Relaxed structures: Ia-3 In2O3(100) on C2221 Y3TaO7(010)

1 cell of In2O3(100) on 2 of Y3TaO7(010), with [010] along [101]; the film is strained by +3.8% and +3.4% in the plane and −3.6% along its normal. The learned potential PET-MAD placed the film on the substrate, for up to three pairs of terminations. DFT then relaxed up to 6 Å on each side of the interface, with the rest of the substrate held and the rest of the film rigid, and the same atoms of each slab alone.

The interface (64 In, 208 O, 16 Ta and 48 Y atoms), relaxed in r2SCAN+rVV10:
336
Lattice="7.4245 7.4513 0 -7.4245 7.4513 0 0 0 56" pbc="T T F"
O -5.568 7.445 6.685
O 1.857 7.445 6.685
Y -5.608 5.825 7.966
Y 1.816 5.825 7.966
Y -5.526 9.065 7.964
Y 1.898 9.065 7.964
O 1.857 3.72 8.712
O 1.857 11.171 8.712
O -0.113 1.581 8.972
O -3.597 5.861 8.977
O -0.17 5.867 9.02
O 3.827 5.861 8.977
O -3.54 9.025 9.012
O -0.113 9.033 8.972
O 3.884 9.025 9.012
O -0.17 13.319 9.02
O -5.568 7.448 9.588
O 1.857 7.448 9.588
Y 0.109 3.518 10.234
Y -3.824 3.925 10.239
Y 3.6 3.925 10.239
Ta -0.052 7.423 10.151
Ta 7.372 7.423 10.151
Ta -3.655 7.476 10.151
Ta 3.769 7.476 10.151
Y 0.109 10.969 10.234
O -1.855 7.449 10.92
O 5.569 7.449 10.92
O -1.856 3.727 11.329
O -1.856 11.178 11.329
O 0.178 1.525 11.525
O -3.893 5.932 11.529
O 3.531 5.932 11.529
O 0.178 8.976 11.525
O 1.853 3.727 11.592
O 0.297 6.171 11.621
O -4.004 8.746 11.612
O 3.42 8.746 11.612
O 1.853 11.178 11.592
O 0.297 13.622 11.621
Y -1.806 5.725 12.626
Y 5.618 5.725 12.626
Y -1.903 9.178 12.627
Y 5.521 9.178 12.627
Y 1.804 1.944 12.993
Y 1.91 5.505 12.997
Y 1.804 9.396 12.993
Y 1.91 12.957 12.997
O -1.856 7.451 13.994
O 5.568 7.451 13.994
O -0.308 2.353 14.111
O -3.405 5.098 14.111
O 4.02 5.098 14.111
O -5.568 7.451 14.095
O 1.856 7.451 14.095
O -0.308 9.805 14.111
O -0.188 5.249 14.158
O -3.524 9.653 14.158
O 3.9 9.653 14.158
O -0.188 12.701 14.158
O 1.856 3.726 14.742
O 1.856 11.177 14.742
Ta -3.712 3.733 15.446
Ta 0 3.718 15.446
Ta 3.712 3.733 15.446
Y 0 7.256 15.446
Y -3.712 7.646 15.446
Y 3.712 7.646 15.446
Ta 0 11.169 15.446
Y 0 14.708 15.446
O -1.856 3.726 16.151
O -1.856 11.177 16.151
O 0.188 5.249 16.734
O -3.9 9.653 16.734
O 3.524 9.653 16.734
O 0.188 12.701 16.734
O 0.308 2.353 16.781
O -4.02 5.098 16.781
O 3.405 5.098 16.781
O -1.856 7.451 16.797
O 5.568 7.451 16.797
O 0.308 9.805 16.781
O -5.568 7.451 16.899
O 1.856 7.451 16.899
Y -1.802 1.991 17.879
Y -1.91 5.46 17.879
Y -1.802 9.442 17.879
Y -1.91 12.912 17.879
Y -5.622 5.716 18.247
Y 1.802 5.716 18.247
Y -5.515 9.186 18.247
Y 1.91 9.186 18.247
O -1.856 3.726 19.227
O -1.856 11.177 19.227
O 1.856 3.726 19.328
O -0.308 6.079 19.345
O -3.405 8.824 19.345
O 4.02 8.824 19.345
O 1.856 11.177 19.328
O -0.308 13.53 19.345
O -0.188 1.524 19.392
O -3.524 5.928 19.392
O 3.9 5.928 19.392
O -0.188 8.975 19.392
O -5.568 7.451 19.975
O 1.856 7.451 19.975
Y 0 3.531 20.68
Y -3.712 3.921 20.68
Y 3.712 3.921 20.68
Ta 0 7.444 20.68
Ta -3.712 7.459 20.68
Ta 3.712 7.459 20.68
Y 0 10.982 20.68
Ta 0 14.895 20.68
O -1.856 7.451 21.384
O 5.568 7.451 21.384
O 0.188 1.524 21.968
O -1.856 3.726 22.031
O -3.9 5.928 21.968
O 3.524 5.928 21.968
O 0.308 6.079 22.015
O -4.02 8.824 22.015
O 3.405 8.824 22.015
O 0.188 8.975 21.968
O -1.856 11.177 22.031
O 0.308 13.53 22.015
O 1.856 3.726 22.132
O 1.856 11.177 22.132
Y -1.743 5.684 23.129
Y 5.543 5.676 23.139
Y -1.886 9.202 23.104
Y 5.505 9.209 23.063
Y 1.822 1.961 23.5
Y 1.913 5.401 23.512
Y 1.77 9.479 23.467
Y 1.885 12.956 23.495
O -1.689 7.451 24.442
O 5.402 7.475 24.374
O 1.83 7.454 24.524
O -0.301 2.198 24.579
O 3.969 4.936 24.611
O -0.15 5.098 24.634
O -3.446 5.304 24.611
O -3.505 9.558 24.582
O 3.909 9.835 24.587
O -0.3 9.957 24.551
O -5.577 7.454 24.733
O -0.264 12.774 24.663
O 1.851 11.27 25.195
O 1.829 3.524 25.288
Y 7.188 7.542 25.731
Y -3.477 7.496 25.765
Ta -3.709 3.864 25.933
Y 0.084 6.97 25.943
Y 3.602 7.883 25.854
Ta 0.019 11.262 25.907
Ta -3.769 11.015 25.988
Ta 0 3.497 26.09
O -1.874 3.918 26.515
O -1.841 11.222 26.58
O 0.005 1.941 27.147
O 5.358 7.446 27.051
O -3.68 9.381 27.126
O 3.417 9.802 27.147
O 0.383 5.024 27.246
O -4.097 5.33 27.226
O -1.712 7.274 27.239
O 0.285 12.854 27.204
O 0.248 9.878 27.35
O 3.331 4.825 27.399
O 1.862 7.463 27.368
Y 5.466 5.528 28.01
Y -1.799 9.287 28.21
Y -1.823 5.272 28.481
In 1.899 9.326 28.598
In -5.593 5.633 28.738
In 1.867 5.833 28.792
Y 5.607 8.877 28.823
O -1.138 3.33 29.405
O 6.79 6.949 29.365
O 3.943 6.607 29.478
O -5.344 7.464 29.701
O 1.381 11.246 29.689
O -0.174 5.809 29.777
O 3.66 9.551 29.828
O -1.871 11.502 29.865
O -3.506 5.441 30.042
O -1.952 8.23 30.027
O 1.505 7.844 30.146
O 2.061 4.2 30.228
In 5.458 6.145 30.827
In 0.061 3.966 30.996
In -3.631 7.383 31.018
In -0.297 7.368 31.143
In -6.883 7.675 31.117
In 3.294 7.912 31.19
In -3.621 11.199 31.17
In 3.557 11.162 31.169
In 0 11.271 31.311
O 5.581 8.21 31.387
O -3.823 9.351 32.015
O -0.322 13.308 31.991
O -1.928 3.898 32.107
O 0.054 9.297 32.11
O 0.399 2.028 32.317
O 3.71 5.966 32.316
O 0.42 5.573 32.468
O -5.243 7.133 32.484
O 1.855 11.506 32.45
O -1.941 7.193 32.582
O 3.477 9.345 32.711
O -1.972 11.279 32.662
In -1.781 1.947 33.173
In -1.854 9.239 33.285
In -1.539 5.36 33.627
In -5.275 9.029 33.593
In 5.392 5.702 33.743
In 1.628 9.604 33.664
In -5.527 5.592 33.918
In 1.906 5.591 33.939
O 1.779 3.44 34.64
O -3.416 5.68 34.643
O 2.021 7.668 34.641
O -0.205 12.882 34.644
O -1.693 3.381 34.761
O 5.496 7.728 34.76
O -3.359 9.166 34.764
O -0.262 9.396 34.764
O 3.799 5.418 35.173
O 0.004 5.691 35.174
O -5.664 7.457 35.173
O 2.042 11.105 35.173
In 0.046 3.692 36.055
In -3.424 3.93 36.056
In -3.667 7.417 36.054
In 3.758 7.417 36.054
In 0.289 7.657 36.053
In -3.909 10.904 36.053
In 0.046 11.143 36.055
In -0.197 14.628 36.056
O 0.085 1.692 36.936
O -1.67 7.379 36.937
O 3.717 9.417 36.936
O -1.951 11.181 36.937
O 1.784 4.003 37.349
O -3.975 5.67 37.346
O 0.353 12.89 37.347
O 2.021 7.107 37.35
O -1.692 3.944 37.468
O 5.494 7.166 37.469
O -3.917 9.157 37.467
O 0.296 9.405 37.466
In -1.81 1.829 38.162
In -1.81 9.279 38.161
In 1.655 2.081 38.501
In -2.056 5.808 38.497
In 2.149 9.027 38.502
In -1.564 12.753 38.499
In -5.521 5.553 38.839
In 1.902 5.555 38.839
O -0.205 5.431 39.535
O 4.008 5.68 39.534
O -5.404 7.668 39.532
O 1.779 10.892 39.531
O -0.262 1.944 39.655
O -1.929 7.728 39.651
O 4.066 9.166 39.655
O -1.693 10.832 39.651
O 2.042 3.653 40.064
O -3.625 5.418 40.064
O 1.76 7.457 40.064
O 0.004 13.143 40.065
In 0.046 3.692 40.946
In -0.196 7.177 40.947
In -3.666 7.417 40.945
In 3.757 7.417 40.945
In -7.136 7.657 40.944
In 3.516 10.904 40.944
In 0.046 11.143 40.946
In -3.424 11.382 40.947
O -1.951 3.73 41.828
O 5.755 7.379 41.828
O 0.085 9.144 41.828
O -3.708 9.417 41.827
O 0.353 5.439 42.238
O 3.45 5.67 42.237
O -5.404 7.107 42.241
O 1.784 11.454 42.24
O 0.296 1.953 42.357
O -1.931 7.166 42.36
O 3.507 9.157 42.357
O -1.692 11.395 42.359
In -1.825 1.839 43.048
In -1.826 9.245 43.058
In 1.637 9.505 43.326
In -1.545 5.291 43.409
In 5.324 5.83 43.368
In -5.258 8.995 43.369
In -5.489 5.511 43.703
In 1.911 5.684 43.707
O 1.876 3.532 44.187
O -3.434 5.597 44.34
O 1.996 7.699 44.33
O 5.454 7.72 44.472
O -0.269 9.372 44.513
O -0.198 12.831 44.536
O -1.652 3.383 44.572
O -3.406 9.094 44.627
O 3.808 5.531 44.896
O -5.641 7.299 44.956
O 2.005 11.041 44.972
O -0.104 5.655 45.133
In 3.559 3.598 45.632
In 0.303 3.584 45.679
In 7.15 7.209 45.657
In -0.037 11.079 45.745
In -3.473 3.731 45.788
In -3.7 7.252 45.853
In 0.623 7.891 45.977
In 3.884 7.364 46.156
O 0.289 1.607 46.378
O -2.017 11.164 46.548
O -1.481 7.528 46.573
O 4.226 9.431 46.843
O 2.062 3.699 47.019
O -3.43 5.464 47.014
O 2.08 7.027 47.074
In -1.361 5.62 47.171
O 5.745 7.086 47.198
O 0.175 9.653 47.309
In -1.862 9.358 47.52
O -0.807 3.791 47.551
O -3.824 8.639 47.621
In -1.389 1.666 47.875
In 1.685 1.967 48.052
O 0.151 1.49 49.227

The strained slab of Ia-3 In2O3(100) alone (64 In and 96 O atoms), relaxed in r2SCAN+rVV10:
160
Lattice="7.4245 7.4513 0 -7.4245 7.4513 0 0 0 34.56" pbc="T T F"
O -0.334 13.183 6.552
In -1.869 12.716 7.733
In 1.204 13.006 7.91
In 1.683 5.316 8.223
O 3.641 6.043 8.168
O 0.639 10.89 8.251
O -0.357 5.031 8.467
O -5.924 7.598 8.579
In 1.155 9.049 8.622
O -2.254 7.661 8.719
O 3.22 9.216 8.78
O -2.229 11.001 8.786
O -4.412 5.252 8.939
O 1.303 7.134 9.206
O 1.84 3.553 9.257
O -0.461 13.084 9.403
In -4.061 7.33 9.601
In -0.804 6.777 9.801
In 3.505 7.425 9.931
In -0.138 3.606 10.025
In 3.283 10.949 9.991
In -7.326 7.485 10.119
In -0.479 11.11 10.115
In -3.737 11.094 10.155
O -0.066 9.034 10.656
O -2.186 3.635 10.802
O 5.458 7.389 10.815
O -3.981 9.155 10.886
O 3.233 5.604 11.167
O 1.473 11.306 11.215
O 0.02 1.858 11.252
O 0.09 5.292 11.277
O -5.635 6.967 11.305
O -2.149 6.981 11.474
O 3.257 9.082 11.461
O -2.056 11.157 11.602
In -2.084 8.997 12.069
In 5.314 9.172 12.073
In 5.085 5.691 12.41
In -5.497 8.855 12.406
In 1.367 9.395 12.378
In -1.809 5.169 12.453
In 1.65 5.438 12.718
In 1.651 12.848 12.729
O 1.514 3.289 13.424
O -3.681 5.528 13.427
O 1.756 7.517 13.424
O -0.469 12.73 13.427
O -1.958 3.229 13.544
O 5.231 7.576 13.543
O -3.623 9.014 13.547
O -0.527 9.244 13.547
O 3.534 5.266 13.956
O -0.261 5.54 13.957
O -5.929 7.305 13.956
O 1.778 10.953 13.956
In 3.251 3.301 14.837
In -0.219 3.54 14.838
In -3.689 3.779 14.839
In 6.963 7.025 14.839
In -3.932 7.266 14.837
In 3.493 7.265 14.837
In 0.024 7.505 14.836
In -0.219 10.992 14.838
O -0.18 1.541 15.72
O -1.935 7.228 15.72
O 3.452 9.265 15.72
O -2.216 11.03 15.72
O 1.519 3.851 16.133
O -4.239 5.519 16.129
O 1.756 6.955 16.134
O 0.088 12.739 16.131
O -4.182 9.005 16.25
O 0.031 9.253 16.249
O -1.957 3.792 16.252
O 5.229 7.015 16.252
In -2.075 9.127 16.945
In 5.349 9.129 16.945
In 1.39 1.929 17.284
In -2.321 5.656 17.28
In 1.884 8.876 17.285
In -1.829 12.601 17.282
In 1.637 5.403 17.622
In 1.638 12.853 17.622
O -0.469 5.279 18.318
O 3.743 5.528 18.317
O -5.669 7.517 18.315
O 1.514 10.74 18.315
O -0.527 1.793 18.438
O -2.194 7.576 18.434
O 3.801 9.014 18.438
O -1.958 10.68 18.435
O 1.778 3.502 18.847
O -3.89 5.266 18.847
O 1.495 7.305 18.847
O -0.261 12.991 18.848
In 0.024 0.054 19.727
In -0.218 3.54 19.729
In 3.735 3.779 19.73
In -0.461 7.025 19.73
In -3.931 7.265 19.728
In 3.493 7.266 19.729
In 3.251 10.753 19.728
In -0.219 10.991 19.729
O -2.216 3.578 20.611
O 5.49 7.228 20.611
O -0.18 8.992 20.611
O -3.972 9.265 20.611
O 0.088 5.287 21.022
O 3.185 5.519 21.02
O -5.669 6.955 21.025
O 1.519 11.302 21.024
O 0.031 1.802 21.14
O -2.195 7.015 21.143
O 3.242 9.005 21.141
O -1.957 11.243 21.143
In -2.091 9.093 21.841
In 5.334 9.139 21.831
In 1.372 9.354 22.109
In -1.809 5.139 22.193
In 5.059 5.678 22.152
In -5.523 8.844 22.152
In 1.646 5.533 22.49
In 1.671 12.811 22.487
O 1.611 3.38 22.97
O -3.699 5.446 23.123
O 1.731 7.547 23.114
O 5.189 7.568 23.256
O -0.534 9.22 23.297
O -0.463 12.679 23.319
O -1.917 3.232 23.356
O -3.671 8.942 23.41
O 3.544 5.379 23.68
O -5.905 7.148 23.739
O 1.74 10.889 23.755
O -0.369 5.503 23.916
In 3.294 3.447 24.415
In 6.885 7.058 24.441
In 0.038 3.432 24.463
In -0.302 10.927 24.528
In -3.965 7.101 24.636
In 3.687 11.031 24.572
In 0.358 7.74 24.76
In 3.619 7.212 24.939
O 0.024 1.455 25.161
O -2.281 11.012 25.331
O -1.746 7.377 25.357
O 3.961 9.279 25.627
O 1.798 3.547 25.802
O -3.695 5.312 25.797
O 1.815 6.875 25.857
In -1.626 5.468 25.955
O 5.48 6.935 25.982
O -0.09 9.502 26.092
O -1.072 3.639 26.334
In -2.127 9.207 26.304
O -4.088 8.488 26.405
In 5.771 8.966 26.658
In 1.421 1.815 26.835
O -0.113 1.338 28.011

The interface (64 In, 208 O, 16 Ta and 48 Y atoms), relaxed in r2SCAN+rVV10:
336
Lattice="7.4245 7.4513 0 -7.4245 7.4513 0 0 0 60.48" pbc="T T F"
O -5.568 7.445 7.853
O 1.857 7.445 7.853
Y -5.608 5.825 9.134
Y 1.816 5.825 9.134
Y -5.526 9.065 9.132
Y 1.898 9.065 9.132
O 1.857 3.72 9.88
O 1.857 11.171 9.88
O -0.113 1.581 10.14
O -3.597 5.861 10.145
O 3.827 5.861 10.145
O -0.113 9.033 10.14
O -0.17 5.867 10.188
O -3.54 9.025 10.18
O 3.884 9.025 10.18
O -0.17 13.319 10.188
O -5.568 7.448 10.756
O 1.857 7.448 10.756
Ta -0.052 7.423 11.319
Ta 7.372 7.423 11.319
Ta -3.655 7.476 11.319
Ta 3.769 7.476 11.319
Y 0.109 3.518 11.402
Y -3.824 3.925 11.407
Y 3.6 3.925 11.407
Y 0.109 10.969 11.402
O -1.855 7.449 12.088
O 5.569 7.449 12.088
O -1.856 3.727 12.497
O -1.856 11.178 12.497
O 0.178 1.525 12.693
O -3.893 5.932 12.697
O 3.531 5.932 12.697
O 0.178 8.976 12.693
O 1.853 3.727 12.76
O 0.297 6.171 12.789
O -4.004 8.746 12.78
O 3.42 8.746 12.78
O 1.853 11.178 12.76
O 0.297 13.622 12.789
Y -1.806 5.725 13.794
Y 5.618 5.725 13.794
Y -1.903 9.178 13.795
Y 5.521 9.178 13.795
Y 1.804 1.944 14.161
Y 1.91 5.505 14.165
Y 1.804 9.396 14.161
Y 1.91 12.957 14.165
O -1.856 7.451 15.162
O 5.568 7.451 15.162
O -0.308 2.353 15.279
O -3.405 5.098 15.279
O 4.02 5.098 15.279
O -0.188 5.249 15.326
O -5.568 7.451 15.263
O 1.856 7.451 15.263
O -3.524 9.653 15.326
O 3.9 9.653 15.326
O -0.308 9.805 15.279
O -0.188 12.701 15.326
O 1.856 3.726 15.91
O 1.856 11.177 15.91
Ta -3.712 3.733 16.614
Ta 0 3.718 16.614
Ta 3.712 3.733 16.614
Y 0 7.256 16.614
Y -3.712 7.646 16.614
Y 3.712 7.646 16.614
Ta 0 11.169 16.614
Y 0 14.708 16.614
O -1.856 3.726 17.319
O -1.856 11.177 17.319
O 0.308 2.353 17.949
O -4.02 5.098 17.949
O 3.405 5.098 17.949
O 0.188 5.249 17.902
O -3.9 9.653 17.902
O 3.524 9.653 17.902
O 0.308 9.805 17.949
O 0.188 12.701 17.902
O -1.856 7.451 17.965
O 5.568 7.451 17.965
O -5.568 7.451 18.067
O 1.856 7.451 18.067
Y -1.802 1.991 19.047
Y -1.91 5.46 19.047
Y -1.802 9.442 19.047
Y -1.91 12.912 19.047
Y -5.622 5.716 19.415
Y 1.802 5.716 19.415
Y -5.515 9.186 19.415
Y 1.91 9.186 19.415
O -1.856 3.726 20.395
O -1.856 11.177 20.395
O 1.856 3.726 20.496
O -0.308 6.079 20.513
O -3.405 8.824 20.513
O 4.02 8.824 20.513
O 1.856 11.177 20.496
O -0.308 13.53 20.513
O -0.188 1.524 20.56
O -3.524 5.928 20.56
O 3.9 5.928 20.56
O -0.188 8.975 20.56
O -5.568 7.451 21.143
O 1.856 7.451 21.143
Y 0 3.531 21.848
Y -3.712 3.921 21.848
Y 3.712 3.921 21.848
Ta 0 7.444 21.848
Ta -3.712 7.459 21.848
Ta 3.712 7.459 21.848
Y 0 10.982 21.848
Ta 0 14.895 21.848
O -1.856 7.451 22.552
O 5.568 7.451 22.552
O 0.188 1.524 23.136
O -3.9 5.928 23.136
O 3.524 5.928 23.136
O 0.188 8.975 23.136
O -1.856 3.726 23.199
O 0.308 6.079 23.183
O -4.02 8.824 23.183
O 3.405 8.824 23.183
O -1.856 11.177 23.199
O 0.308 13.53 23.183
O 1.856 3.726 23.3
O 1.856 11.177 23.3
Y -1.911 9.214 24.246
Y -1.825 5.652 24.301
Y 5.655 5.677 24.28
Y 5.517 9.228 24.261
Y 1.78 2.044 24.653
Y 1.905 5.503 24.661
Y 1.817 9.419 24.681
Y 1.918 12.845 24.681
O -0.359 2.725 25.502
O -1.91 7.46 25.645
O -3.424 4.956 25.717
O 4.031 5.142 25.725
O 5.686 7.468 25.676
O -3.521 9.735 25.7
O -0.298 9.739 25.73
O -0.163 5.388 25.768
O 3.907 9.591 25.761
O -0.182 12.582 25.772
O -5.59 7.431 25.874
O 1.88 7.464 25.985
O 1.866 3.833 26.35
O 1.843 11.048 26.467
Y -3.649 7.704 26.919
Ta 0.024 3.813 27.044
Y 3.901 7.631 27.044
Y -0.051 14.498 27.029
Ta 3.667 3.812 27.11
Y -0.154 7.347 27.057
Ta 0.023 10.965 27.221
Ta 3.674 11.068 27.193
O -1.823 3.697 27.767
O -1.893 11.085 27.778
O 0.3 2.144 28.003
O -4.009 9.598 28.178
O 0.023 5.37 28.327
O 0.093 9.448 28.339
O 3.723 9.482 28.34
O 0.125 12.621 28.342
O -3.954 5.122 28.351
O 3.612 5.27 28.368
O -2.029 7.417 28.51
O 5.705 7.386 28.542
Y -1.383 1.98 29.33
Y -2.003 5.331 29.309
Y -2.268 9.406 29.427
Y -1.807 12.775 29.383
O -1.56 11.083 30.631
O -2.075 3.71 30.713
O -0.075 1.859 31.116
O -3.769 9.334 31.149
In 1.751 2.211 32.128
In -1.776 2.454 32.347
In -2.355 10.273 32.389
In 1.528 9.898 32.825
O -0.52 9.341 32.941
O 1.726 4.206 33.11
O 3.614 10.256 33.098
O 5.35 7.96 33.166
O -5.863 7.874 33.257
O -2.171 12.078 33.404
O 1.761 8.103 33.819
O 1.339 11.674 33.844
O -0.493 2.593 33.967
O -3.743 9.813 33.951
In -0.271 0.533 34.395
In 3.425 4.384 34.502
In 3.755 8.224 34.51
In 0.19 4.378 34.587
In -4.129 4.255 34.68
In -4.348 8.003 34.692
In -0.186 8.09 34.655
In -0.578 11.677 34.689
O -2.068 4.376 35.379
O 3.389 6.316 35.447
O -2.224 7.974 35.417
O -0.242 13.589 35.478
O 0.022 6.235 35.724
O -4.299 6.099 35.797
O 1.785 4.031 35.944
O -6.034 8.386 35.945
O -0.011 9.829 35.859
O 3.122 9.981 35.887
O 5.378 8.277 35.999
O -2.214 11.585 36.137
In -2.146 6.161 36.619
In 5.269 6.231 36.694
In -2.379 2.689 36.976
In 1.862 5.944 36.991
In -6.143 6.465 37.007
In -1.911 9.678 37.016
In 1.56 2.465 37.388
In 1.565 9.907 37.362
O -0.547 2.333 38.039
O 1.437 7.794 38.035
O -3.758 10.033 38.038
O 1.679 12.021 38.036
O -2.271 4.63 38.155
O 3.724 6.068 38.159
O -2.035 7.734 38.156
O -0.604 13.749 38.159
O 1.418 4.359 38.568
O -5.724 8.007 38.568
O 3.457 9.771 38.568
O -0.338 10.045 38.569
In -0.296 0.594 39.45
In -4.008 4.319 39.449
In 3.415 4.319 39.45
In 3.174 7.806 39.449
In -0.053 12.01 39.448
In -0.538 4.079 39.451
In -0.296 8.045 39.45
In -3.766 8.284 39.451
O -0.257 6.046 40.332
O -4.05 6.319 40.332
O 5.131 8.083 40.332
O -2.012 11.733 40.332
O 0.011 2.341 40.743
O 1.442 8.356 40.745
O -4.316 10.024 40.741
O 1.679 11.46 40.746
O -2.273 4.068 40.864
O 3.165 6.059 40.862
O -2.034 8.297 40.864
O -0.046 13.758 40.861
In -2.152 6.182 41.557
In 5.272 6.181 41.557
In -1.906 2.204 41.894
In -5.618 5.929 41.897
In 1.313 6.434 41.896
In -2.398 10.161 41.892
In 1.561 2.455 42.234
In 1.56 9.908 42.234
O 1.679 4.57 42.927
O -5.987 7.793 42.927
O -0.547 9.784 42.93
O 3.666 10.033 42.929
O 5.389 7.734 43.047
O -2.271 12.081 43.046
O -3.701 6.068 43.05
O -0.604 6.298 43.05
O -0.338 2.593 43.46
O 1.701 8.007 43.459
O -3.967 9.771 43.459
O 1.418 11.81 43.459
In -0.296 0.594 44.341
In -4.009 4.319 44.34
In 3.416 4.319 44.34
In -0.053 4.559 44.339
In -4.251 7.806 44.34
In -0.296 8.045 44.341
In 3.658 8.284 44.342
In -0.538 11.53 44.342
O -2.012 4.281 45.223
O 3.375 6.319 45.223
O -2.293 8.083 45.223
O -0.257 13.497 45.223
O 1.679 4.009 45.637
O -5.982 8.356 45.636
O 0.011 9.792 45.634
O 3.108 10.024 45.632
O -4.26 6.059 45.753
O -0.046 6.306 45.752
O 5.391 8.297 45.755
O -2.273 11.52 45.755
In -2.153 6.182 46.399
In 5.273 6.183 46.439
In -2.438 2.716 46.784
In 1.788 5.951 46.804
In -6.091 6.415 46.806
In -1.868 9.649 46.785
In 1.56 9.908 47.078
In 1.56 2.458 47.161
O 1.483 7.852 47.724
O 1.633 11.964 47.722
O -2.362 4.624 47.822
O -1.944 7.739 47.824
O -0.605 2.39 48.043
O 3.708 6.119 47.972
O -3.699 9.983 48.043
O -0.587 13.704 47.972
O 3.453 9.818 48.331
O -0.336 9.999 48.33
O 1.494 4.246 48.383
O -5.798 8.128 48.385
In -0.72 4.267 49.138
In -3.586 8.1 49.14
In -0.374 0.557 49.161
In 3.498 4.362 49.16
In 3.107 7.928 49.201
In 0.011 11.889 49.197
In -4.016 4.264 49.309
In -0.288 8.101 49.308
O -0.01 6.065 49.727
O -4.307 6.3 49.714
O 5.08 7.994 49.992
O -1.959 11.831 49.989
O 1.542 8.215 50.54
O 1.575 11.603 50.538
O -2.263 4.293 50.57
O -2.045 8.08 50.57
O 3.168 5.714 50.897
In 5.272 6.187 50.925
O -0.05 14.107 50.896
In -5.5 5.995 51.444
In 1.195 6.372 51.449
In -2.149 6.186 51.621
O -0.351 6.044 52.646
O -3.954 6.323 52.639

The strained slab of Ia-3 In2O3(100) alone (64 In and 96 O atoms), relaxed in r2SCAN+rVV10:
160
Lattice="7.4245 7.4513 0 -7.4245 7.4513 0 0 0 34.56" pbc="T T F"
O -4.046 9.727 6.548
O -0.261 2.592 6.558
In 1.56 2.431 7.515
In -2.507 10.062 7.748
In -1.801 2.254 7.755
In 1.558 9.882 8.221
O -0.541 9.404 8.284
O 3.657 10.363 8.284
O 1.673 4.298 8.614
O 5.289 7.853 8.65
O -5.984 8.016 8.614
O -2.175 11.911 8.649
O 1.75 8.107 9.214
O 1.364 11.658 9.214
O -0.646 2.553 9.512
O -3.67 9.759 9.498
In -0.309 0.515 9.873
In 3.424 4.344 9.873
In -4.099 4.246 10.024
In 0.133 4.34 10.038
In -4.443 7.973 10.039
In -0.212 8.068 10.023
In 3.723 8.14 9.988
In -0.609 11.622 9.986
O -2.101 4.387 10.791
O 3.375 6.247 10.85
O -2.211 7.928 10.793
O -0.261 13.514 10.85
O -4.33 6.089 11.14
O 0.018 6.224 11.138
O -0.011 9.81 11.223
O 3.126 9.954 11.223
O 1.769 3.982 11.357
O -6.079 8.329 11.357
O 5.339 8.211 11.471
O -2.227 11.549 11.468
In -2.156 6.156 12.015
In 5.269 6.154 12.099
In -2.379 2.666 12.365
In 1.844 5.896 12.391
In -6.154 6.414 12.391
In -1.93 9.644 12.367
In 1.557 9.88 12.737
In 1.557 2.429 12.782
O -0.549 2.305 13.428
O 1.435 7.766 13.425
O -3.761 10.005 13.428
O 1.676 11.994 13.426
O -2.274 4.602 13.545
O 3.721 6.04 13.549
O -2.038 7.706 13.545
O -0.607 13.721 13.549
O 1.416 4.331 13.957
O -5.726 7.979 13.958
O 3.455 9.743 13.957
O -0.341 10.017 13.958
In -0.298 0.566 14.839
In -0.541 4.051 14.841
In -4.011 4.291 14.839
In 3.413 4.292 14.839
In 3.171 7.779 14.838
In -0.299 8.017 14.84
In -3.769 8.256 14.84
In -0.056 11.982 14.838
O -0.26 6.018 15.721
O -4.052 6.291 15.721
O 5.129 8.055 15.722
O -2.014 11.705 15.721
O 0.008 2.313 16.132
O 1.44 8.328 16.134
O -4.319 9.996 16.131
O 1.676 11.432 16.135
O -2.275 4.04 16.254
O 3.162 6.031 16.251
O -2.036 8.269 16.253
O -0.049 13.73 16.251
In -2.155 6.154 16.947
In 5.27 6.153 16.946
In -1.908 2.176 17.283
In -5.62 5.901 17.286
In 1.31 6.406 17.286
In -2.401 10.133 17.281
In 1.559 2.427 17.623
In 1.557 9.88 17.624
O 1.676 4.542 18.317
O -5.99 7.766 18.316
O -0.549 9.756 18.319
O 3.664 10.005 18.319
O -3.703 6.04 18.44
O -0.607 6.27 18.44
O 5.387 7.706 18.436
O -2.274 12.053 18.436
O -0.341 2.566 18.849
O 1.698 7.979 18.848
O -3.97 9.743 18.848
O 1.416 11.782 18.848
In -0.299 0.566 19.731
In -4.012 4.292 19.73
In 3.414 4.291 19.73
In -0.056 4.531 19.729
In -4.253 7.779 19.729
In -0.298 8.017 19.73
In 3.655 8.256 19.732
In -0.541 11.502 19.732
O -2.014 4.253 20.612
O 3.372 6.291 20.612
O -2.296 8.055 20.613
O -0.259 13.469 20.612
O 1.676 3.981 21.026
O -5.985 8.328 21.025
O 0.008 9.764 21.023
O 3.105 9.996 21.021
O -4.262 6.031 21.142
O -0.049 6.279 21.142
O 5.388 8.269 21.144
O -2.275 11.492 21.145
In -2.156 6.154 21.788
In 5.27 6.155 21.829
In -2.441 2.688 22.173
In 1.786 5.923 22.194
In -6.094 6.387 22.195
In -1.871 9.621 22.174
In 1.557 9.88 22.468
In 1.558 2.431 22.55
O 1.48 7.825 23.113
O 1.63 11.936 23.112
O -2.364 4.596 23.212
O -1.947 7.711 23.213
O -0.607 2.362 23.433
O 3.705 6.091 23.361
O -3.701 9.955 23.433
O -0.589 13.676 23.362
O 3.45 9.79 23.721
O -0.339 9.972 23.72
O 1.491 4.218 23.772
O -5.8 8.1 23.775
In -0.723 4.239 24.528
In 3.495 4.334 24.549
In -3.589 8.072 24.529
In -0.377 0.529 24.55
In 3.104 7.9 24.59
In 0.009 11.861 24.587
In -4.019 4.236 24.699
In -0.291 8.073 24.698
O -0.013 6.037 25.117
O -4.31 6.273 25.104
O 5.078 7.967 25.381
O -1.961 11.804 25.378
O 1.54 8.187 25.929
O 1.572 11.575 25.928
O -2.266 4.265 25.96
O -2.048 8.052 25.959
O 3.166 5.687 26.286
In 5.27 6.159 26.314
O -0.053 14.079 26.285
In -5.503 5.968 26.834
In 1.192 6.344 26.839
In -2.151 6.158 27.01
O -0.354 6.016 28.035
O -3.956 6.295 28.028
